Relaxed surfaces of ZnCd3O4 (Pmn21)

Miller indices refer to the conventional cell with roughly a = 3.3 Å, b = 25.7 Å, c = 4.8 Å. A slab's termination, or an adsorbate's site, needn't be the most stable one. Unless it was free, the lattice is the bulk crystal's, which may come from another functional.

A (001) slab (36 Cd, 48 O and 12 Zn atoms), relaxed in r2SCAN+rVV10 with the first 32 atoms held:
96
Lattice="3.2906 0 0 0 25.7411 0 0 0 26.6964" pbc="T T F"
Zn 1.645 2.428 11.954
Zn 0 25.271 11.971
Cd 1.645 5.441 12.107
O 0 7.07 12.112
Cd 1.645 8.739 12.111
O 0 10.386 12.112
Cd 1.645 12.042 12.111
O 0 13.692 12.112
Cd 1.645 15.343 12.111
O 0 16.99 12.112
Cd 1.645 18.644 12.111
O 0 20.27 12.116
Cd 1.645 21.963 12.077
O 0 3.674 12.159
O 1.645 0.544 12.361
O 0 23.399 12.356
Zn 0 23.313 14.336
Zn 1.645 0.47 14.353
Cd 0 3.778 14.458
O 1.645 5.471 14.497
Cd 0 7.097 14.493
O 1.645 8.751 14.494
Cd 0 10.398 14.493
O 1.645 12.049 14.493
Cd 0 13.699 14.493
O 1.645 15.355 14.493
Cd 0 17.002 14.493
O 1.645 18.671 14.494
Cd 0 20.3 14.488
O 1.645 22.067 14.541
O 1.645 2.342 14.738
O 0 25.197 14.743
Cd 1.645 21.859 7.315
O 0 3.647 7.43
Cd 1.645 5.519 7.417
O 0 7.071 7.376
Cd 1.645 8.785 7.393
O 0 10.388 7.381
Cd 1.645 12.053 7.398
O 0 13.685 7.386
Cd 1.645 15.32 7.402
O 0 16.974 7.397
Cd 1.645 18.586 7.409
O 0 20.25 7.434
Zn 0 25.254 7.39
O 1.645 0.562 7.461
O 0 23.374 7.46
Zn 1.645 2.508 7.633
Zn 0 23.251 9.535
Zn 1.645 0.446 9.632
O 1.645 5.475 9.747
O 1.645 8.753 9.732
O 1.645 12.046 9.739
O 1.645 15.346 9.743
O 1.645 18.662 9.747
O 1.645 22.109 9.729
O 1.645 2.34 9.833
Cd 0 3.878 9.791
Cd 0 7.153 9.767
Cd 0 10.42 9.761
Cd 0 13.695 9.761
Cd 0 16.974 9.767
Cd 0 20.253 9.772
O 0 25.176 9.871
O 0 7.097 16.829
O 0 10.406 16.836
O 0 13.706 16.839
O 0 17.001 16.837
O 0 20.273 16.824
Zn 0 25.264 16.791
Zn 1.645 2.431 16.861
O 0 3.731 16.867
Cd 1.645 5.432 16.869
Cd 1.645 8.743 16.862
Cd 1.645 12.051 16.86
Cd 1.645 15.355 16.862
Cd 1.645 18.657 16.871
Cd 1.645 21.963 16.871
O 1.645 0.501 17.087
O 0 23.379 17.107
O 1.645 2.41 19.124
Zn 0 23.332 19.133
Zn 1.645 0.47 19.189
Cd 0 3.826 19.247
O 1.645 5.531 19.196
Cd 0 7.125 19.202
O 1.645 8.792 19.204
Cd 0 10.419 19.197
O 1.645 12.077 19.207
Cd 0 13.718 19.199
O 1.645 15.371 19.21
Cd 0 17.022 19.203
O 1.645 18.673 19.219
Cd 0 20.328 19.217
O 1.645 22.011 19.294
O 0 25.206 19.494

A (011) slab (36 Cd, 48 O and 12 Zn atoms), relaxed in r2SCAN+rVV10 with the first 38 atoms held:
96
Lattice="3.2906 0 0 0 26.1781 0 0 0 28.2291" pbc="T T F"
O 1.645 0.34 11.367
O 1.645 12.04 11.37
Cd 0 10.416 11.671
Cd 1.645 22.215 11.874
O 0 23.678 11.888
O 1.645 8.797 11.971
O 0 20.558 12.221
Cd 0 7.17 12.271
Cd 1.645 18.959 12.512
O 1.645 5.573 12.571
Cd 0 3.901 12.841
O 0 17.332 12.814
Cd 1.645 15.713 13.113
Zn 1.645 0.629 13.339
O 1.645 2.54 13.378
O 0 14.089 13.414
Cd 1.645 12.467 13.714
Zn 0 23.954 13.85
O 0 25.88 13.907
O 0 10.839 14.015
Cd 1.645 9.219 14.315
O 1.645 22.766 14.278
Cd 0 21.02 14.548
O 0 7.578 14.619
Cd 1.645 5.975 14.91
O 1.645 19.419 14.85
Cd 0 17.777 15.153
Zn 1.645 2.985 15.308
O 0 4.247 15.283
O 1.645 16.158 15.453
Cd 0 14.529 15.754
Zn 0 0.138 15.852
O 1.645 1.207 16.051
O 1.645 12.907 16.055
Cd 0 11.283 16.355
Cd 1.645 23.082 16.558
O 0 24.545 16.572
O 1.645 9.664 16.655
Cd 1.645 21.088 7.142
O 0 22.431 7.061
O 1.645 7.514 7.453
Cd 0 6.214 7.63
O 0 19.515 7.607
Cd 1.645 17.972 7.909
O 1.645 4.589 7.991
Cd 0 3.04 8.169
O 0 16.403 8.206
Cd 1.645 14.802 8.492
O 1.645 1.613 8.59
O 0 13.243 8.762
Zn 1.645 25.93 8.775
Zn 0 23.017 8.897
Cd 1.645 11.608 9.041
O 0 24.976 9.117
O 0 10.095 9.403
Cd 1.645 8.437 9.459
O 1.645 21.923 9.58
Cd 0 20.165 9.869
O 0 6.713 10.03
Cd 1.645 5.186 10.242
O 1.645 18.555 10.212
Cd 0 16.897 10.502
Zn 1.645 2.129 10.599
O 0 3.294 10.599
O 1.645 15.289 10.821
Cd 0 13.638 11.077
Zn 0 25.411 11.147
Cd 0 7.998 16.903
O 0 21.438 16.88
O 1.645 6.375 17.231
Cd 1.645 19.838 17.155
Cd 0 4.701 17.542
O 0 18.213 17.473
Cd 1.645 16.6 17.742
Zn 1.645 1.422 18.035
O 0 14.951 18.071
O 1.645 3.329 18.194
Cd 1.645 13.342 18.336
Zn 0 24.75 18.562
O 0 0.527 18.837
O 0 11.649 18.807
Cd 1.645 10.01 18.957
O 1.645 23.584 18.987
O 0 8.428 19.24
Cd 0 21.88 19.182
Cd 1.645 6.865 19.519
O 1.645 20.303 19.495
Cd 0 18.697 19.761
O 0 5.235 19.961
Zn 1.645 4.035 20.076
O 1.645 17.092 20.068
Cd 0 15.53 20.341
Zn 0 1.616 20.476
O 1.645 13.903 20.648
O 1.645 2.323 21.003
Cd 0 12.405 20.962
